Relaxed crystal structures

MgVP4O12 (C2/c), relaxed in r2SCAN+U:
{"group": "C2/c", "cell": {"a": 11.82, "b": 8.289, "c": 10.165, "beta": 119.17}, "sites": [["Mg", "4e", 0, 0.5489, 0.25], ["V", "4c", 0.25, 0.25, 0], ["P", "8f", 0.01, 0.2397, 0.479], ["P", "8f", 0.1967, 0.0105, 0.6933], ["O", "8f", 0.0279, 0.379, 0.4021], ["O", "8f", 0.0443, 0.2641, 0.9152], ["O", "8f", 0.0757, 0.1067, 0.1439], ["O", "8f", 0.1454, 0.1483, 0.5671], ["O", "8f", 0.1995, 0.423, 0.8236], ["O", "8f", 0.2309, 0.0759, 0.8424]]}

Mg4V4SiP15O48 (P1), relaxed in r2SCAN+U:
{"group": "P1", "cell": {"a": 11.809, "b": 8.29, "c": 10.078, "alpha": 90.13, "beta": 118.92, "gamma": 89.99}, "sites": [["Mg", "1a", -0.0008, 0.5518, 0.2517], ["Mg", "1a", -0.0009, 0.4504, 0.7468], ["Mg", "1a", 0.5027, 0.0492, 0.251], ["Mg", "1a", 0.4958, 0.9493, 0.7486], ["V", "1a", 0.2507, 0.2463, -0.0008], ["V", "1a", 0.7513, 0.2501, 0.4995], ["V", "1a", 0.7504, 0.7518, 0.0001], ["V", "1a", 0.2507, 0.7515, 0.5043], ["Si", "1a", 0.199, 0.0114, 0.6982], ["P", "1a", 0.0122, 0.2406, 0.4793], ["P", "1a", 0.9911, 0.2389, 0.0227], ["P", "1a", 0.9907, 0.7619, 0.525], ["P", "1a", 0.0097, 0.7604, 0.9774], ["P", "1a", 0.5098, 0.7361, 0.476], ["P", "1a", 0.4906, 0.7406, 0.0213], ["P", "1a", 0.4908, 0.2598, 0.5216], ["P", "1a", 0.5099, 0.2614, 0.9789], ["P", "1a", 0.8033, 0.0094, 0.8053], ["P", "1a", 0.8051, 0.9898, 0.3067], ["P", "1a", 0.1958, 0.9901, 0.1936], ["P", "1a", 0.6965, 0.5097, 0.6931], ["P", "1a", 0.3041, 0.5096, 0.8077], ["P", "1a", 0.3038, 0.4882, 0.306], ["P", "1a", 0.6958, 0.4921, 0.1945], ["O", "1a", 0.0216, 0.3816, 0.397], ["O", "1a", 0.972, 0.3808, 0.0964], ["O", "1a", 0.9677, 0.6176, 0.5938], ["O", "1a", 0.0295, 0.6197, 0.9028], ["O", "1a", 0.5277, 0.8771, 0.4005], ["O", "1a", 0.4715, 0.8811, 0.0967], ["O", "1a", 0.4727, 0.1195, 0.5973], ["O", "1a", 0.5296, 0.121, 0.9042], ["O", "1a", 0.0484, 0.2601, 0.918], ["O", "1a", 0.954, 0.2657, 0.5836], ["O", "1a", 0.9557, 0.7375, 0.0849], ["O", "1a", 0.0465, 0.7366, 0.4181], ["O", "1a", 0.5466, 0.762, 0.9159], ["O", "1a", 0.4548, 0.7571, 0.5824], ["O", "1a", 0.4543, 0.2405, 0.0855], ["O", "1a", 0.5453, 0.2366, 0.4146], ["O", "1a", 0.0761, 0.1073, 0.1488], ["O", "1a", 0.925, 0.106, 0.3554], ["O", "1a", 0.923, 0.8909, 0.8526], ["O", "1a", 0.072, 0.89, 0.647], ["O", "1a", 0.575, 0.6088, 0.1464], ["O", "1a", 0.4244, 0.6039, 0.35], ["O", "1a", 0.4244, 0.3932, 0.854], ["O", "1a", 0.576, 0.3925, 0.6459], ["O", "1a", 0.1454, 0.1567, 0.567], ["O", "1a", 0.8564, 0.1467, 0.9334], ["O", "1a", 0.8529, 0.8497, 0.4296], ["O", "1a", 0.1443, 0.8544, 0.0651], ["O", "1a", 0.645, 0.6446, 0.5637], ["O", "1a", 0.3555, 0.6487, 0.9327], ["O", "1a", 0.3556, 0.3517, 0.4332], ["O", "1a", 0.6444, 0.3542, 0.0671], ["O", "1a", 0.2032, 0.4218, 0.8321], ["O", "1a", 0.8005, 0.4205, 0.6776], ["O", "1a", 0.7987, 0.5799, 0.1756], ["O", "1a", 0.2016, 0.5782, 0.3247], ["O", "1a", 0.6993, 0.9229, 0.8228], ["O", "1a", 0.3061, 0.9148, 0.6773], ["O", "1a", 0.2984, 0.0809, 0.1746], ["O", "1a", 0.7005, 0.0782, 0.3234], ["O", "1a", 0.2371, 0.0856, 0.8574], ["O", "1a", 0.7689, 0.0758, 0.6556], ["O", "1a", 0.7683, 0.9266, 0.1545], ["O", "1a", 0.2339, 0.9216, 0.3437], ["O", "1a", 0.7307, 0.5781, 0.8423], ["O", "1a", 0.265, 0.5719, 0.6552], ["O", "1a", 0.267, 0.4185, 0.1557], ["O", "1a", 0.7293, 0.4262, 0.3439]]}

Mg3NiV4P16O48 (P2), relaxed in r2SCAN+U:
{"group": "P2", "cell": {"a": 11.808, "b": 8.284, "c": 10.155, "beta": 119.13}, "sites": [["Ni", "1a", 0, 0.5516, 0], ["Mg", "1b", 0, 0.4516, 0.5], ["Mg", "1c", 0.5, 0.0492, 0], ["Mg", "1d", 0.5, 0.9508, 0.5], ["V", "2e", 0.2495, 0.25, 0.7498], ["V", "2e", 0.2498, 0.7502, 0.25], ["P", "2e", 0.0106, 0.241, 0.2282], ["P", "2e", 0.0107, 0.7603, 0.7302], ["P", "2e", 0.5097, 0.7395, 0.2286], ["P", "2e", 0.51, 0.2602, 0.7289], ["P", "2e", 0.1964, 0.0105, 0.4429], ["P", "2e", 0.1967, 0.9909, 0.9444], ["P", "2e", 0.6965, 0.5105, 0.4432], ["P", "2e", 0.6974, 0.4892, 0.9436], ["O", "2e", 0.0311, 0.3805, 0.1533], ["O", "2e", 0.0291, 0.6209, 0.6535], ["O", "2e", 0.5278, 0.8791, 0.152], ["O", "2e", 0.5281, 0.1207, 0.6523], ["O", "2e", 0.0438, 0.2652, 0.6659], ["O", "2e", 0.044, 0.7366, 0.1639], ["O", "2e", 0.5443, 0.7638, 0.6651], ["O", "2e", 0.5444, 0.2362, 0.1653], ["O", "2e", 0.0761, 0.1089, 0.8956], ["O", "2e", 0.0755, 0.8928, 0.3931], ["O", "2e", 0.5766, 0.6069, 0.8947], ["O", "2e", 0.5757, 0.3931, 0.3943], ["O", "2e", 0.1455, 0.1478, 0.3162], ["O", "2e", 0.1456, 0.8529, 0.8181], ["O", "2e", 0.6451, 0.6476, 0.3161], ["O", "2e", 0.6457, 0.3516, 0.817], ["O", "2e", 0.1994, 0.423, 0.5735], ["O", "2e", 0.1991, 0.5776, 0.0739], ["O", "2e", 0.6993, 0.9229, 0.5732], ["O", "2e", 0.6994, 0.0779, 0.073], ["O", "2e", 0.2298, 0.076, 0.5918], ["O", "2e", 0.231, 0.9254, 0.0935], ["O", "2e", 0.7308, 0.5765, 0.5921], ["O", "2e", 0.732, 0.4238, 0.0928]]}

Mg4TiV3P16O48 (P-1), relaxed in r2SCAN+U:
{"group": "P-1", "cell": {"a": 11.829, "b": 8.299, "c": 10.193, "alpha": 90.03, "beta": 119.14, "gamma": 90.03}, "sites": [["Ti", "1a", 0, 0, 0], ["V", "1g", 0, 0.5, 0.5], ["V", "1e", 0.5, 0.5, 0], ["V", "1f", 0.5, 0, 0.5], ["Mg", "2i", 0.7497, 0.2989, 0.2497], ["Mg", "2i", 0.7488, 0.2031, 0.7482], ["P", "2i", 0.7594, 0.99, 0.4779], ["P", "2i", 0.7601, 0.5108, 0.9791], ["P", "2i", 0.2607, 0.4897, 0.4805], ["P", "2i", 0.2606, 0.0095, 0.9793], ["P", "2i", 0.9459, 0.7604, 0.6906], ["P", "2i", 0.9467, 0.7391, 0.1946], ["P", "2i", 0.4469, 0.2602, 0.6941], ["P", "2i", 0.4463, 0.2393, 0.1927], ["O", "2i", 0.7777, 0.1293, 0.4018], ["O", "2i", 0.7781, 0.3722, 0.9018], ["O", "2i", 0.2796, 0.6279, 0.4035], ["O", "2i", 0.2783, 0.871, 0.9018], ["O", "2i", 0.7914, 0.0177, 0.9133], ["O", "2i", 0.7941, 0.4844, 0.4149], ["O", "2i", 0.2944, 0.5144, 0.9158], ["O", "2i", 0.2947, 0.9858, 0.4164], ["O", "2i", 0.8267, 0.8584, 0.1426], ["O", "2i", 0.8252, 0.6434, 0.6417], ["O", "2i", 0.3252, 0.356, 0.1432], ["O", "2i", 0.3262, 0.1428, 0.645], ["O", "2i", 0.8946, 0.8982, 0.5653], ["O", "2i", 0.8955, 0.602, 0.0678], ["O", "2i", 0.3956, 0.398, 0.5686], ["O", "2i", 0.3954, 0.1025, 0.0659], ["O", "2i", 0.9464, 0.1765, 0.8178], ["O", "2i", 0.9497, 0.3265, 0.325], ["O", "2i", 0.4498, 0.6725, 0.8237], ["O", "2i", 0.4498, 0.8267, 0.3241], ["O", "2i", 0.9794, 0.8258, 0.8392], ["O", "2i", 0.9763, 0.6739, 0.3418], ["O", "2i", 0.4815, 0.3254, 0.8429], ["O", "2i", 0.4802, 0.1731, 0.3409]]}

Mg4InV3P16O48 (P-1), relaxed in r2SCAN+U:
{"group": "P-1", "cell": {"a": 11.936, "b": 8.342, "c": 10.29, "alpha": 89.76, "beta": 119.55, "gamma": 90.37}, "sites": [["In", "1a", 0, 0, 0], ["V", "1g", 0, 0.5, 0.5], ["V", "1e", 0.5, 0.5, 0], ["V", "1f", 0.5, 0, 0.5], ["Mg", "2i", 0.7502, 0.2961, 0.2519], ["Mg", "2i", 0.7439, 0.2083, 0.7457], ["P", "2i", 0.759, 0.9892, 0.4811], ["P", "2i", 0.757, 0.5122, 0.9779], ["P", "2i", 0.261, 0.4938, 0.4841], ["P", "2i", 0.2653, 0.0072, 0.9804], ["P", "2i", 0.9465, 0.7551, 0.688], ["P", "2i", 0.9446, 0.737, 0.1959], ["P", "2i", 0.4453, 0.2617, 0.6932], ["P", "2i", 0.448, 0.2377, 0.1899], ["O", "2i", 0.7772, 0.1273, 0.4045], ["O", "2i", 0.7734, 0.3771, 0.8979], ["O", "2i", 0.2814, 0.6298, 0.4073], ["O", "2i", 0.2799, 0.8734, 0.8979], ["O", "2i", 0.776, 0.026, 0.905], ["O", "2i", 0.7946, 0.4782, 0.4144], ["O", "2i", 0.2959, 0.5166, 0.9174], ["O", "2i", 0.296, 0.9861, 0.4161], ["O", "2i", 0.8312, 0.8648, 0.1381], ["O", "2i", 0.8256, 0.6391, 0.6359], ["O", "2i", 0.3278, 0.3531, 0.1418], ["O", "2i", 0.3241, 0.1453, 0.6403], ["O", "2i", 0.8944, 0.9002, 0.5715], ["O", "2i", 0.8922, 0.603, 0.0679], ["O", "2i", 0.3947, 0.4032, 0.5727], ["O", "2i", 0.3967, 0.1068, 0.0589], ["O", "2i", 0.9413, 0.1881, 0.8067], ["O", "2i", 0.9506, 0.3247, 0.3324], ["O", "2i", 0.4484, 0.6718, 0.8232], ["O", "2i", 0.454, 0.8221, 0.3291], ["O", "2i", 0.985, 0.8072, 0.841], ["O", "2i", 0.9641, 0.6734, 0.3388], ["O", "2i", 0.4807, 0.3228, 0.8426], ["O", "2i", 0.4807, 0.166, 0.3349]]}

Mg3GaV4P16O48 (P2), relaxed in r2SCAN+U:
{"group": "P2", "cell": {"a": 11.908, "b": 8.353, "c": 10.167, "beta": 119.03}, "sites": [["Ga", "1a", 0, 0.5307, 0], ["Mg", "1b", 0, 0.4567, 0.5], ["Mg", "1c", 0.5, 0.0477, 0], ["Mg", "1d", 0.5, 0.9519, 0.5], ["V", "2e", 0.2513, 0.2545, 0.7522], ["V", "2e", 0.2514, 0.753, 0.2515], ["P", "2e", 0.0086, 0.2342, 0.229], ["P", "2e", 0.0041, 0.771, 0.7166], ["P", "2e", 0.511, 0.7395, 0.2294], ["P", "2e", 0.506, 0.2601, 0.7269], ["P", "2e", 0.1985, 0.0092, 0.4499], ["P", "2e", 0.197, 0.99, 0.9383], ["P", "2e", 0.698, 0.5121, 0.4435], ["P", "2e", 0.6911, 0.489, 0.9383], ["O", "2e", 0.0377, 0.3713, 0.158], ["O", "2e", 0.0272, 0.6247, 0.653], ["O", "2e", 0.5284, 0.8777, 0.1521], ["O", "2e", 0.5245, 0.1218, 0.6504], ["O", "2e", 0.0453, 0.2668, 0.6668], ["O", "2e", 0.0532, 0.7637, 0.181], ["O", "2e", 0.5438, 0.7646, 0.6656], ["O", "2e", 0.5453, 0.2359, 0.1648], ["O", "2e", 0.0834, 0.1154, 0.9014], ["O", "2e", 0.0834, 0.8909, 0.4196], ["O", "2e", 0.5716, 0.6051, 0.8923], ["O", "2e", 0.58, 0.3922, 0.3952], ["O", "2e", 0.1378, 0.1347, 0.3135], ["O", "2e", 0.1371, 0.8673, 0.8004], ["O", "2e", 0.6455, 0.6492, 0.3177], ["O", "2e", 0.6399, 0.3516, 0.8131], ["O", "2e", 0.1984, 0.4277, 0.5747], ["O", "2e", 0.2079, 0.576, 0.0827], ["O", "2e", 0.6996, 0.9236, 0.5706], ["O", "2e", 0.6984, 0.0767, 0.0759], ["O", "2e", 0.2377, 0.0872, 0.595], ["O", "2e", 0.2311, 0.9154, 0.0834], ["O", "2e", 0.7311, 0.5773, 0.5921], ["O", "2e", 0.7295, 0.4241, 0.0885]]}

Mg4NiV3P16O48 (P-1), relaxed in r2SCAN+U:
{"group": "P-1", "cell": {"a": 11.785, "b": 8.278, "c": 10.108, "alpha": 90.07, "beta": 119.06, "gamma": 89.95}, "sites": [["Ni", "1a", 0, 0, 0], ["V", "1g", 0, 0.5, 0.5], ["V", "1e", 0.5, 0.5, 0], ["V", "1f", 0.5, 0, 0.5], ["Mg", "2i", 0.7502, 0.2993, 0.2498], ["Mg", "2i", 0.7517, 0.1989, 0.7518], ["P", "2i", 0.761, 0.9898, 0.4798], ["P", "2i", 0.7606, 0.5097, 0.9791], ["P", "2i", 0.2598, 0.4886, 0.4771], ["P", "2i", 0.2582, 0.0114, 0.9784], ["P", "2i", 0.947, 0.7616, 0.6972], ["P", "2i", 0.9472, 0.7408, 0.1923], ["P", "2i", 0.4464, 0.26, 0.6931], ["P", "2i", 0.4464, 0.2407, 0.1947], ["O", "2i", 0.7792, 0.1289, 0.4024], ["O", "2i", 0.7794, 0.3689, 0.9038], ["O", "2i", 0.2774, 0.6288, 0.4003], ["O", "2i", 0.2775, 0.8706, 0.9035], ["O", "2i", 0.7995, 0.0104, 0.9179], ["O", "2i", 0.7944, 0.4878, 0.416], ["O", "2i", 0.2938, 0.5132, 0.9143], ["O", "2i", 0.2939, 0.9853, 0.4143], ["O", "2i", 0.8252, 0.8556, 0.1463], ["O", "2i", 0.8252, 0.6449, 0.6467], ["O", "2i", 0.326, 0.3591, 0.1459], ["O", "2i", 0.3246, 0.1436, 0.6433], ["O", "2i", 0.8968, 0.8988, 0.5695], ["O", "2i", 0.8957, 0.6025, 0.0658], ["O", "2i", 0.3959, 0.3974, 0.5658], ["O", "2i", 0.3942, 0.1018, 0.0687], ["O", "2i", 0.9519, 0.1686, 0.8288], ["O", "2i", 0.9495, 0.3275, 0.3203], ["O", "2i", 0.4494, 0.6733, 0.8234], ["O", "2i", 0.4489, 0.8286, 0.322], ["O", "2i", 0.9807, 0.8282, 0.8468], ["O", "2i", 0.9852, 0.6746, 0.3429], ["O", "2i", 0.4801, 0.3259, 0.8425], ["O", "2i", 0.4811, 0.1766, 0.3449]]}

Mg4HgV3P16O48 (P-1), relaxed in r2SCAN+U:
{"group": "P-1", "cell": {"a": 11.929, "b": 8.334, "c": 10.26, "alpha": 89.84, "beta": 119.51, "gamma": 90.4}, "sites": [["Hg", "1a", 0, 0, 0], ["V", "1g", 0, 0.5, 0.5], ["V", "1e", 0.5, 0.5, 0], ["V", "1f", 0.5, 0, 0.5], ["Mg", "2i", 0.7503, 0.2967, 0.2518], ["Mg", "2i", 0.7448, 0.207, 0.7468], ["P", "2i", 0.7595, 0.9896, 0.4816], ["P", "2i", 0.757, 0.5126, 0.9777], ["P", "2i", 0.2607, 0.4933, 0.4829], ["P", "2i", 0.2647, 0.0073, 0.9803], ["P", "2i", 0.9467, 0.7562, 0.6898], ["P", "2i", 0.9449, 0.7381, 0.1957], ["P", "2i", 0.4449, 0.2617, 0.6928], ["P", "2i", 0.4482, 0.2379, 0.1901], ["O", "2i", 0.7779, 0.1275, 0.4048], ["O", "2i", 0.7738, 0.3767, 0.8985], ["O", "2i", 0.2808, 0.6296, 0.4061], ["O", "2i", 0.2799, 0.8724, 0.8988], ["O", "2i", 0.7756, 0.0241, 0.904], ["O", "2i", 0.795, 0.4793, 0.4151], ["O", "2i", 0.2955, 0.5154, 0.9169], ["O", "2i", 0.296, 0.9857, 0.4157], ["O", "2i", 0.8317, 0.8659, 0.1396], ["O", "2i", 0.8257, 0.6401, 0.6377], ["O", "2i", 0.3285, 0.3539, 0.1431], ["O", "2i", 0.3233, 0.1455, 0.6398], ["O", "2i", 0.8951, 0.9011, 0.5732], ["O", "2i", 0.8919, 0.6047, 0.0666], ["O", "2i", 0.3945, 0.4029, 0.5717], ["O", "2i", 0.3962, 0.1074, 0.0583], ["O", "2i", 0.9411, 0.1864, 0.8065], ["O", "2i", 0.9507, 0.3246, 0.331], ["O", "2i", 0.448, 0.6716, 0.823], ["O", "2i", 0.4541, 0.8224, 0.3288], ["O", "2i", 0.986, 0.8075, 0.8436], ["O", "2i", 0.9654, 0.6732, 0.3389], ["O", "2i", 0.4803, 0.3231, 0.8426], ["O", "2i", 0.4812, 0.166, 0.3354]]}

Mg4NbV4P15O48 (P1), relaxed in r2SCAN+U:
{"group": "P1", "cell": {"a": 11.874, "b": 8.338, "c": 10.194, "alpha": 89.9, "beta": 119.04, "gamma": 90.39}, "sites": [["Mg", "1a", -0.0023, 0.5658, 0.2385], ["Mg", "1a", 0.001, 0.4617, 0.7576], ["Mg", "1a", 0.4993, 0.0429, 0.2492], ["Mg", "1a", 0.4996, 0.9471, 0.7493], ["V", "1a", 0.2509, 0.2432, 0.0022], ["V", "1a", 0.7508, 0.2495, 0.5011], ["V", "1a", 0.7436, 0.7463, -0.0048], ["V", "1a", 0.2508, 0.7427, 0.5031], ["Nb", "1a", 0.0203, 0.2368, 0.4824], ["P", "1a", 0.2129, 0.007, 0.7079], ["P", "1a", 0.9923, 0.2417, 0.0268], ["P", "1a", 0.9939, 0.7713, 0.5216], ["P", "1a", 0.0067, 0.7687, 0.9785], ["P", "1a", 0.5085, 0.7384, 0.478], ["P", "1a", 0.4898, 0.7309, 0.0213], ["P", "1a", 0.4891, 0.2603, 0.5203], ["P", "1a", 0.5087, 0.2535, 0.9791], ["P", "1a", 0.8028, 0.0134, 0.8099], ["P", "1a", 0.7928, 0.9764, 0.2993], ["P", "1a", 0.1962, 0.9935, 0.1991], ["P", "1a", 0.694, 0.512, 0.6905], ["P", "1a", 0.3041, 0.5023, 0.808], ["P", "1a", 0.3042, 0.489, 0.3046], ["P", "1a", 0.6967, 0.4832, 0.1894], ["O", "1a", 0.0332, 0.4115, 0.3986], ["O", "1a", 0.9701, 0.3819, 0.0979], ["O", "1a", 0.9916, 0.6394, 0.6162], ["O", "1a", 0.0289, 0.6264, 0.9099], ["O", "1a", 0.526, 0.8793, 0.4034], ["O", "1a", 0.4721, 0.8668, 0.1007], ["O", "1a", 0.4699, 0.1223, 0.5973], ["O", "1a", 0.5237, 0.115, 0.9004], ["O", "1a", 0.0464, 0.2648, 0.9214], ["O", "1a", 0.9531, 0.2821, 0.6026], ["O", "1a", 0.9501, 0.7465, 0.0821], ["O", "1a", 0.0455, 0.742, 0.4142], ["O", "1a", 0.541, 0.7552, 0.9128], ["O", "1a", 0.4546, 0.7606, 0.5838], ["O", "1a", 0.456, 0.2281, 0.086], ["O", "1a", 0.5453, 0.2352, 0.417], ["O", "1a", 0.0811, 0.117, 0.1561], ["O", "1a", 0.9083, 0.0877, 0.3272], ["O", "1a", 0.9198, 0.8935, 0.8506], ["O", "1a", 0.0702, 0.9252, 0.6226], ["O", "1a", 0.5757, 0.5965, 0.1421], ["O", "1a", 0.4251, 0.6059, 0.3548], ["O", "1a", 0.4243, 0.3864, 0.8588], ["O", "1a", 0.5741, 0.3942, 0.6424], ["O", "1a", 0.1938, 0.157, 0.6068], ["O", "1a", 0.8599, 0.1429, 0.9425], ["O", "1a", 0.853, 0.8435, 0.4311], ["O", "1a", 0.1393, 0.8635, 0.0667], ["O", "1a", 0.6433, 0.6495, 0.5654], ["O", "1a", 0.3548, 0.6387, 0.9342], ["O", "1a", 0.3547, 0.352, 0.4309], ["O", "1a", 0.6445, 0.3432, 0.0659], ["O", "1a", 0.1999, 0.4152, 0.825], ["O", "1a", 0.7977, 0.4281, 0.6733], ["O", "1a", 0.7977, 0.571, 0.168], ["O", "1a", 0.2011, 0.5784, 0.3197], ["O", "1a", 0.6987, 0.9257, 0.8257], ["O", "1a", 0.3067, 0.8983, 0.6919], ["O", "1a", 0.302, 0.0766, 0.1834], ["O", "1a", 0.6979, 0.0685, 0.329], ["O", "1a", 0.2382, 0.0522, 0.8598], ["O", "1a", 0.7678, 0.0847, 0.6635], ["O", "1a", 0.7408, 0.8999, 0.1512], ["O", "1a", 0.2274, 0.9225, 0.3449], ["O", "1a", 0.7293, 0.5774, 0.8393], ["O", "1a", 0.2711, 0.5643, 0.6586], ["O", "1a", 0.271, 0.4224, 0.1567], ["O", "1a", 0.7364, 0.4177, 0.3399]]}

Mg3CoV4P16O48 (P2), relaxed in r2SCAN+U:
{"group": "P2", "cell": {"a": 11.827, "b": 8.297, "c": 10.156, "beta": 119.07}, "sites": [["Co", "1a", 0, 0.5509, 0], ["Mg", "1b", 0, 0.452, 0.5], ["Mg", "1c", 0.5, 0.0487, 0], ["Mg", "1d", 0.5, 0.9508, 0.5], ["V", "2e", 0.2498, 0.2504, 0.7501], ["V", "2e", 0.2506, 0.7506, 0.2505], ["P", "2e", 0.0106, 0.2397, 0.2292], ["P", "2e", 0.0096, 0.7616, 0.7284], ["P", "2e", 0.5104, 0.7392, 0.229], ["P", "2e", 0.5092, 0.26, 0.7286], ["P", "2e", 0.1968, 0.0099, 0.4442], ["P", "2e", 0.1964, 0.9908, 0.9434], ["P", "2e", 0.6969, 0.5105, 0.4435], ["P", "2e", 0.6954, 0.4891, 0.9425], ["O", "2e", 0.0324, 0.3792, 0.1555], ["O", "2e", 0.0286, 0.6212, 0.6535], ["O", "2e", 0.5281, 0.8785, 0.1519], ["O", "2e", 0.5271, 0.1208, 0.6517], ["O", "2e", 0.044, 0.2648, 0.6654], ["O", "2e", 0.0454, 0.7399, 0.1661], ["O", "2e", 0.544, 0.7637, 0.6653], ["O", "2e", 0.5448, 0.2356, 0.1653], ["O", "2e", 0.0765, 0.1093, 0.8955], ["O", "2e", 0.0766, 0.8921, 0.3967], ["O", "2e", 0.5743, 0.6055, 0.8935], ["O", "2e", 0.5763, 0.3931, 0.394], ["O", "2e", 0.1447, 0.1458, 0.3165], ["O", "2e", 0.1443, 0.8543, 0.8159], ["O", "2e", 0.6459, 0.6483, 0.3172], ["O", "2e", 0.6445, 0.3511, 0.8166], ["O", "2e", 0.1992, 0.4234, 0.5734], ["O", "2e", 0.202, 0.578, 0.0757], ["O", "2e", 0.6992, 0.9227, 0.5726], ["O", "2e", 0.6995, 0.0775, 0.0735], ["O", "2e", 0.2309, 0.0766, 0.5928], ["O", "2e", 0.2305, 0.9244, 0.0922], ["O", "2e", 0.7306, 0.5761, 0.5923], ["O", "2e", 0.7309, 0.424, 0.092]]}

Mg3CrV4P16O48 (P2), relaxed in r2SCAN+U:
{"group": "P2", "cell": {"a": 11.918, "b": 8.289, "c": 10.149, "beta": 119.1}, "sites": [["Cr", "1a", 0, 0.5517, 0], ["Mg", "1b", 0, 0.4523, 0.5], ["Mg", "1c", 0.5, 0.0483, 0], ["Mg", "1d", 0.5, 0.9508, 0.5], ["V", "2e", 0.2495, 0.2501, 0.7492], ["V", "2e", 0.2524, 0.7501, 0.2495], ["P", "2e", 0.0097, 0.2397, 0.2287], ["P", "2e", 0.0097, 0.7605, 0.7302], ["P", "2e", 0.5157, 0.7392, 0.2321], ["P", "2e", 0.5066, 0.2598, 0.7282], ["P", "2e", 0.1961, 0.0093, 0.4426], ["P", "2e", 0.1965, 0.9918, 0.9447], ["P", "2e", 0.6995, 0.5104, 0.4472], ["P", "2e", 0.6855, 0.4915, 0.9421], ["O", "2e", 0.0308, 0.3792, 0.1542], ["O", "2e", 0.0289, 0.6207, 0.6547], ["O", "2e", 0.5317, 0.879, 0.154], ["O", "2e", 0.5244, 0.1218, 0.6498], ["O", "2e", 0.0448, 0.2658, 0.6663], ["O", "2e", 0.0458, 0.7364, 0.1649], ["O", "2e", 0.5431, 0.7635, 0.6666], ["O", "2e", 0.5475, 0.2325, 0.1664], ["O", "2e", 0.0773, 0.1104, 0.8964], ["O", "2e", 0.0769, 0.8909, 0.394], ["O", "2e", 0.5602, 0.6003, 0.8883], ["O", "2e", 0.5781, 0.3948, 0.3928], ["O", "2e", 0.1429, 0.1463, 0.3153], ["O", "2e", 0.1429, 0.8537, 0.8183], ["O", "2e", 0.6521, 0.6542, 0.3267], ["O", "2e", 0.6406, 0.3503, 0.8185], ["O", "2e", 0.1979, 0.4234, 0.5712], ["O", "2e", 0.2158, 0.5858, 0.0758], ["O", "2e", 0.7003, 0.9235, 0.5742], ["O", "2e", 0.7006, 0.0769, 0.0741], ["O", "2e", 0.2287, 0.0753, 0.5912], ["O", "2e", 0.231, 0.9286, 0.0947], ["O", "2e", 0.7326, 0.5711, 0.5978], ["O", "2e", 0.7216, 0.427, 0.0924]]}

Mg4CoV3P16O48 (P-1), relaxed in r2SCAN+U:
{"group": "P-1", "cell": {"a": 11.806, "b": 8.283, "c": 10.131, "alpha": 90.09, "beta": 119.13, "gamma": 89.99}, "sites": [["Co", "1a", 0, 0, 0], ["V", "1g", 0, 0.5, 0.5], ["V", "1e", 0.5, 0.5, 0], ["V", "1f", 0.5, 0, 0.5], ["Mg", "2i", 0.75, 0.2993, 0.2499], ["Mg", "2i", 0.7511, 0.2, 0.7513], ["P", "2i", 0.7605, 0.99, 0.4794], ["P", "2i", 0.7602, 0.5102, 0.9792], ["P", "2i", 0.2597, 0.4887, 0.4774], ["P", "2i", 0.2589, 0.0104, 0.9788], ["P", "2i", 0.947, 0.7617, 0.6955], ["P", "2i", 0.9472, 0.7406, 0.1932], ["P", "2i", 0.4464, 0.2602, 0.693], ["P", "2i", 0.4465, 0.2403, 0.194], ["O", "2i", 0.7787, 0.1292, 0.4024], ["O", "2i", 0.7788, 0.3698, 0.9035], ["O", "2i", 0.2775, 0.6284, 0.4006], ["O", "2i", 0.2779, 0.8703, 0.903], ["O", "2i", 0.7966, 0.0127, 0.916], ["O", "2i", 0.7945, 0.4872, 0.4162], ["O", "2i", 0.2939, 0.5131, 0.9144], ["O", "2i", 0.2941, 0.9855, 0.4148], ["O", "2i", 0.8263, 0.8574, 0.1455], ["O", "2i", 0.8259, 0.6447, 0.6463], ["O", "2i", 0.3262, 0.3584, 0.1453], ["O", "2i", 0.3252, 0.1433, 0.6438], ["O", "2i", 0.8961, 0.8988, 0.5684], ["O", "2i", 0.8954, 0.6027, 0.0663], ["O", "2i", 0.3953, 0.3973, 0.5658], ["O", "2i", 0.3944, 0.1024, 0.0673], ["O", "2i", 0.9501, 0.1712, 0.8258], ["O", "2i", 0.9495, 0.3268, 0.3217], ["O", "2i", 0.4494, 0.673, 0.8234], ["O", "2i", 0.4493, 0.8277, 0.3229], ["O", "2i", 0.9814, 0.8287, 0.8451], ["O", "2i", 0.9827, 0.6747, 0.3429], ["O", "2i", 0.4805, 0.3263, 0.8423], ["O", "2i", 0.481, 0.1753, 0.3436]]}
